Relaxed structures from a DFT study of one Ne atom in amorphous HfO2

They can include metastable forms, forms that only their symmetry keeps from distorting, and reference structures, such as a clean host or a free molecule. Many lattices were held, and may come from another functional. Learned potentials proposed many of the starting structures, and made any amorphous part.

A cell of the film with one added Ne (36 Hf, 1 Ne and 72 O atoms), relaxed in r2SCAN+rVV10:
109
Lattice="11.1185 0.2021 -0.3228 0.2036 11.0423 -0.1476 -0.3226 -0.1472 10.8164" pbc="T T T"
O 3.303 0.922 -0.099
O 3.494 6.928 0.046
O 10.137 9.826 -0.05
O 11.199 5.76 0.237
Hf 1.15 1.304 0.28
O 2.005 3.338 0.26
Hf 8.534 8.49 0.401
O 5.194 10.152 0.404
Hf 6.956 5.366 0.534
Hf 5.066 8.069 0.492
O 5.864 3.657 0.684
O 1.828 10.323 0.724
Hf 3.972 2.77 0.838
O 8.292 1.382 0.876
Hf 2.14 5.604 0.884
O 8.696 4.38 1.011
Hf 6.662 0.235 1.155
Hf 0.614 8.761 1.27
O 8.137 6.731 1.462
Hf 9.712 2.667 1.58
Hf 3.6 10.78 1.579
O 5.558 6.365 1.652
O 10.144 7.977 1.668
O 7.129 9.21 1.825
O 3.526 4.534 1.94
Hf 9.909 5.921 1.855
O 4.971 1.252 2.017
O -0.017 1.02 2.114
O 3.922 8.774 2.072
O 2.399 1.528 2.172
O 1.754 7.152 2.166
O 11.032 4.188 2.269
Ne 7.195 3.077 2.741
O 7.149 0.427 3.162
O 0.907 9.468 3.238
Hf 4.939 5.334 3.279
O 3.121 10.571 3.629
O 9.524 2.651 3.745
Hf 2.72 8.387 3.739
Hf 1.093 0.612 3.814
O 9.585 5.748 3.849
Hf 7.261 9.581 3.837
Hf 5.413 1.33 4.04
O 4.854 3.351 3.995
O 6.813 5.334 4.102
O 4.043 6.876 4.059
O 8.996 8.407 4.196
O 10.245 0.209 4.267
Hf 10.925 4.097 4.295
O 1.749 4.903 4.628
Hf 10.758 9.321 4.633
O 5.548 10.472 4.608
O 1.254 2.388 4.794
O 6.559 8.036 5.048
O 6.869 2.011 5.132
Hf 8.166 6.646 5.094
O 1.117 7.651 5.093
Hf 8.86 1.41 5.244
Hf 3.042 3.46 5.312
O 3.827 1.55 5.406
O 8.109 10.568 5.477
O 4.515 5.049 5.626
O 3.692 8.711 5.606
O 1.681 10.808 5.662
Hf 6.395 3.902 5.778
Hf 3.829 10.687 5.923
O 10.816 5.135 6.004
Hf 4.781 7.052 6.136
O 8.442 3.435 6.23
Hf 1.332 6.041 6.319
O 10.675 9.743 6.546
O 6.911 5.723 6.582
O 10.172 1.584 6.798
O 8.523 7.685 6.898
Hf 7.209 9.443 6.942
O 2.346 4.032 7.061
O 5.522 3.092 7.344
O 3.074 6.75 7.316
O 5.523 10.507 7.414
O 5.96 7.852 7.625
Hf 0.78 0.033 7.752
O 2.904 0.122 7.913
O 0.321 6.98 7.93
Hf 9.356 3.144 7.972
O 8.57 10.06 8.209
Hf 7.404 6.553 8.421
Hf 10.436 9.001 8.444
O 8.872 5.092 8.473
O 1.441 9.276 8.494
O -0.048 3.831 8.809
O 7.861 2.069 8.88
Hf 1.95 3.435 8.944
O 1.17 1.595 9.01
O 10.795 11.03 8.985
Hf 10.651 5.926 9.085
Hf 2.313 7.545 9.061
Hf 5.881 2.895 9.242
Hf 4.437 10.696 9.201
O 6.48 4.867 9.369
O 9.072 7.458 9.45
O 3.966 8.694 9.43
O 3.849 3.122 9.626
O 1.701 5.428 9.564
Hf 8.719 0.408 9.896
O 5.56 1.058 10.122
O 6.509 7.265 10.291
O 0.55 7.682 10.287
O 10.052 2.164 10.431
O 7.409 10.064 10.364

A cell of the film with one added Ne (36 Hf, 1 Ne and 72 O atoms), relaxed in r2SCAN+rVV10:
109
Lattice="11.1185 0.2021 -0.3228 0.2036 11.0423 -0.1476 -0.3226 -0.1472 10.8164" pbc="T T T"
O 10.166 9.76 -0.181
O 3.303 0.96 -0.097
O 3.51 6.942 0.03
O 11.179 5.739 0.214
Hf 1.14 1.339 0.27
O 1.992 3.355 0.267
Hf 8.517 8.455 0.36
O 5.18 10.176 0.381
Hf 5.083 8.093 0.477
Hf 6.921 5.324 0.612
O 1.797 10.354 0.716
O 8.264 1.408 0.855
Hf 2.112 5.65 0.862
Hf 3.931 2.827 0.971
Hf 6.64 0.244 1.14
O 8.662 4.358 1.063
O 5.757 3.836 1.314
Hf 0.619 8.76 1.261
O 8.124 6.716 1.45
Hf 9.683 2.667 1.609
O 10.135 7.96 1.606
Hf 3.581 10.792 1.557
O 5.561 6.467 1.662
Hf 9.902 5.91 1.843
O 7.074 9.173 1.8
O 4.947 1.238 2.014
O 3.368 4.584 2.018
O 3.892 8.789 2.033
O -0.018 1.04 2.121
O 2.404 1.563 2.176
O 1.729 7.169 2.161
Ne 9.477 10.431 2.155
O 11.019 4.184 2.273
O 7.105 0.407 3.129
Hf 4.979 5.27 3.174
O 0.894 9.468 3.236
O 3.121 10.57 3.61
O 9.483 2.669 3.746
Hf 2.736 8.358 3.713
Hf 1.104 0.615 3.827
O 9.609 5.775 3.841
Hf 7.247 9.566 3.813
Hf 5.4 1.323 4.019
O 4.81 3.325 3.985
O 4.052 6.83 4.001
O 6.846 5.288 4.081
O 9.017 8.44 4.202
O 10.304 0.257 4.347
Hf 10.928 4.102 4.299
O 5.554 10.462 4.614
O 1.737 4.893 4.659
Hf 10.793 9.341 4.674
O 1.247 2.386 4.808
O 6.908 2.066 4.988
O 6.569 8.009 5.015
Hf 8.188 6.651 5.084
O 1.123 7.649 5.101
Hf 8.87 1.42 5.272
Hf 3.056 3.456 5.318
O 3.806 1.524 5.389
O 8.091 10.588 5.469
O 4.544 5.032 5.632
O 3.704 8.691 5.566
Hf 6.428 3.908 5.702
O 1.695 10.762 5.666
Hf 3.834 10.669 5.912
O 10.791 5.145 6.008
Hf 4.779 7.033 6.084
O 8.429 3.364 6.292
Hf 1.326 6.042 6.327
O 6.977 5.673 6.573
O 10.679 9.759 6.58
O 10.219 1.595 6.808
O 8.515 7.666 6.894
Hf 7.214 9.425 6.931
O 2.387 4.016 7.086
O 5.471 3.001 7.226
O 3.075 6.754 7.294
O 5.527 10.487 7.421
O 5.967 7.803 7.587
Hf 0.786 0.049 7.755
O 2.912 0.15 7.897
O 0.327 7 7.932
Hf 9.411 3.11 8.015
O 8.561 10.054 8.203
Hf 7.41 6.508 8.415
O 8.873 5.043 8.511
Hf 10.454 9.015 8.492
O 1.444 9.299 8.536
O 7.854 2.027 8.836
O 0.008 3.835 8.787
O 1.197 1.616 9.013
Hf 2.016 3.444 8.979
Hf 2.333 7.549 9.048
O 10.79 11.082 8.974
Hf 5.884 2.837 9.076
Hf 10.661 5.916 9.061
Hf 4.421 10.711 9.196
O 9.068 7.426 9.424
O 3.981 8.707 9.399
O 6.455 4.752 9.451
O 1.718 5.435 9.541
O 3.946 3.238 9.787
Hf 8.71 0.41 9.883
O 5.567 1.085 10.097
O 6.512 7.237 10.255
O 0.586 7.646 10.303
O 10.029 2.193 10.414
O 7.428 10.064 10.385

A cell of the film with one added Ne (36 Hf, 1 Ne and 72 O atoms), relaxed in r2SCAN+rVV10:
109
Lattice="11.1185 0.2021 -0.3228 0.2036 11.0423 -0.1476 -0.3226 -0.1472 10.8164" pbc="T T T"
O 10.398 9.725 -0.376
O 8.012 10.316 -0.287
O 3.627 6.784 -0.06
O 3.474 0.974 -0.024
O 2.028 3.333 0.305
O 11.158 5.632 0.315
Hf 1.251 1.361 0.444
Hf 8.66 8.514 0.403
O 5.343 10.171 0.391
Hf 5.072 8.077 0.457
Hf 6.987 5.392 0.682
O 8.17 1.631 0.764
Hf 2.103 5.674 0.844
O 1.917 10.389 0.756
Hf 4 2.848 1.021
O 8.726 4.438 1.084
Hf 6.786 0.277 1.216
Hf 0.726 8.771 1.192
O 5.773 3.904 1.336
Hf 9.722 2.699 1.524
O 8.221 6.779 1.508
Hf 3.726 10.792 1.602
O 5.605 6.53 1.706
O 10.238 8.058 1.683
O 7.231 9.26 1.845
Hf 9.968 5.93 1.981
O 3.911 8.775 2.001
O 5.084 1.236 2.096
O 3.342 4.582 2.053
O 0.045 1.065 2.214
O 2.536 1.562 2.225
O 1.811 7.123 2.218
O 10.964 4.142 2.407
Hf 4.93 5.301 3.158
O 0.987 9.4 3.209
O 7.289 0.435 3.257
O 9.228 2.605 3.513
O 3.187 10.532 3.637
Hf 2.753 8.337 3.743
Hf 1.144 0.529 3.835
Hf 7.252 9.413 3.847
O 4.892 3.315 3.989
O 9.671 5.727 3.989
O 4.123 6.899 4.024
O 10.484 11.086 3.994
Hf 5.485 1.34 4.129
O 6.743 5.404 4.093
O 8.95 8.233 4.193
Hf 10.683 3.871 4.432
Hf 10.748 9.126 4.497
O 1.207 2.362 4.65
O 1.57 4.836 4.732
O 5.596 10.453 4.651
Hf 8.736 1.142 4.82
O 1.125 7.539 5.099
O 6.525 7.989 5.129
Hf 8.143 6.451 5.216
O 6.929 2.095 5.259
Hf 2.967 3.458 5.26
O 3.811 1.54 5.393
O 8.131 10.412 5.425
O 4.366 5.027 5.509
O 3.675 8.706 5.631
Hf 6.272 4.003 5.69
O 1.691 10.787 5.697
O 8.302 4.383 5.932
Hf 3.82 10.672 5.925
O 9.902 2.201 6.033
Hf 4.734 6.996 6.126
O 10.814 4.841 6.245
Hf 1.263 5.918 6.393
O 10.712 9.578 6.402
O 6.47 5.814 6.721
Ne 1.079 1.982 6.929
Hf 7.003 9.418 6.871
O 8.455 7.628 6.971
O 2.411 3.957 7.108
O 5.435 3.12 7.285
O 2.991 6.714 7.305
O 5.476 10.627 7.388
Hf 9.352 3.501 7.496
O 5.833 7.945 7.71
Hf 1.03 10.839 7.69
O 2.882 -0.034 7.971
O 0.219 6.925 8.001
O 8.292 9.96 8.214
Hf 10.134 8.956 8.269
O 8.813 5.202 8.44
O 10.187 0.108 8.512
Hf 7.283 6.599 8.478
O 7.978 2.285 8.591
O 1.207 9.187 8.743
O -0.135 3.669 8.929
Hf 1.952 3.317 9.014
Hf 5.923 2.906 9.096
Hf 2.285 7.468 9.086
O 1.204 1.399 9.199
Hf 10.628 5.849 9.163
Hf 4.476 10.728 9.247
O 6.459 4.83 9.533
O 1.673 5.301 9.49
O 9.078 7.417 9.493
O 3.838 8.758 9.49
Hf 8.644 0.613 9.691
O 3.944 3.185 9.799
O 5.751 1.058 9.982
O 6.557 7.335 10.332
O 10.103 1.897 10.484
O 0.78 7.33 10.523

A cell of the film with one added Ne (36 Hf, 1 Ne and 72 O atoms), relaxed in r2SCAN+rVV10:
109
Lattice="11.1185 0.2021 -0.3228 0.2036 11.0423 -0.1476 -0.3226 -0.1472 10.8164" pbc="T T T"
O 3.446 0.91 -0.111
O 10.251 9.847 -0.134
O 3.533 6.852 0.041
Hf 1.243 1.279 0.295
O 2.021 3.274 0.262
O 11.18 5.713 0.291
Hf 8.608 8.521 0.397
O 5.34 10.153 0.417
Hf 5.067 8.066 0.483
Hf 6.974 5.369 0.676
O 1.915 10.328 0.741
O 8.339 1.485 0.773
Hf 4.007 2.798 0.949
Hf 2.105 5.609 0.902
O 8.736 4.432 1.029
Hf 6.801 0.285 1.188
O 5.782 3.866 1.319
Hf 0.675 8.776 1.271
Hf 9.826 2.749 1.463
O 8.172 6.774 1.52
Hf 3.72 10.78 1.578
O 5.578 6.492 1.702
O 10.197 8.01 1.674
O 7.29 9.321 1.846
O 3.346 4.516 2.047
Hf 9.939 5.938 1.954
O 3.946 8.774 2.046
O 0.086 1.054 2.14
O 5.092 1.223 2.068
O 2.533 1.532 2.151
O 1.784 7.148 2.173
O 11.033 4.181 2.358
O 7.342 0.497 3.238
Hf 4.916 5.286 3.173
O 0.958 9.412 3.26
O 9.26 2.662 3.432
O 3.175 10.536 3.614
Hf 2.766 8.366 3.747
Hf 1.171 0.553 3.8
O 9.619 5.685 3.929
Hf 7.279 9.428 3.861
O 4.915 3.321 3.991
O 4.089 6.884 4.032
Hf 5.543 1.367 4.089
O 6.711 5.412 4.119
O 10.535 11.148 4.059
O 9.013 8.248 4.234
Hf 10.761 3.925 4.428
Hf 10.757 9.195 4.625
O 5.606 10.473 4.553
Hf 8.776 1.258 4.731
O 1.255 2.348 4.688
O 1.58 4.839 4.708
O 1.128 7.584 5.115
O 6.55 7.997 5.113
Hf 8.16 6.438 5.198
O 6.972 2.122 5.267
Hf 2.968 3.425 5.258
O 3.877 1.541 5.364
O 8.148 10.428 5.383
O 4.338 5.022 5.511
O 3.694 8.73 5.615
Hf 6.241 4.011 5.723
O 1.782 10.884 5.703
O 10.034 2.447 5.873
Hf 3.931 10.687 5.91
O 8.246 4.431 5.998
Hf 4.76 7.012 6.121
O 10.767 5.015 6.181
Hf 1.289 5.963 6.361
O 10.778 9.682 6.53
O 6.38 5.799 6.778
O 8.426 7.545 6.942
Hf 7.208 9.383 6.924
Ne 9.146 0.704 7.076
O 2.34 3.922 7.068
O 5.43 3.075 7.295
O 3.043 6.697 7.316
O 5.641 10.623 7.383
Hf 9.372 3.551 7.488
O 5.901 7.992 7.704
Hf 1.192 10.902 7.655
O 3.028 -0.046 7.962
O 0.294 6.953 7.973
O 8.571 9.95 8.218
O 8.819 5.209 8.48
Hf 7.27 6.587 8.477
Hf 10.441 8.978 8.491
O 8.028 2.274 8.633
O 1.474 9.196 8.603
O 10.789 11.047 8.814
O 1.265 1.534 8.946
O -0.098 3.773 8.859
Hf 1.986 3.395 8.982
Hf 5.975 2.89 9.095
Hf 10.627 5.913 9.146
Hf 2.344 7.456 9.09
Hf 4.602 10.667 9.232
O 6.453 4.817 9.525
O 9.09 7.47 9.489
O 3.951 8.694 9.48
O 1.679 5.375 9.57
Hf 8.759 0.524 9.783
O 3.954 3.225 9.775
O 5.707 1.127 10.098
O 6.536 7.299 10.338
O 0.593 7.597 10.344
O 10.161 2.032 10.415
O 7.514 10.129 10.377
